Relaxed surfaces of Zr3C2As2 (P-3m1)

Miller indices refer to the conventional cell with roughly a = 3.4 Å, c = 11.4 Å. A slab's termination, or an adsorbate's site, needn't be the most stable one. Unless it was free, the lattice is the bulk crystal's, which may come from another functional.

A (0001) slab (4 As, 4 C and 6 Zr atoms), relaxed in r2SCAN:
14
Lattice="3.4351 0 0 0 5.9498 0 0 0 23.9161" pbc="T T F"
As 1.719 3.824 7.111
As 0.002 5.683 7.183
Zr 1.719 0.969 9.335
Zr 0.002 3.977 9.423
C 0.002 1.972 10.496
C 1.719 5.003 10.554
Zr 0.002 0.013 11.925
Zr 1.719 2.988 11.925
C 1.719 0.973 13.296
C 0.002 4.004 13.354
Zr 0.002 1.999 14.427
Zr 1.719 5.007 14.515
As 0.002 0.294 16.666
As 1.719 2.152 16.738
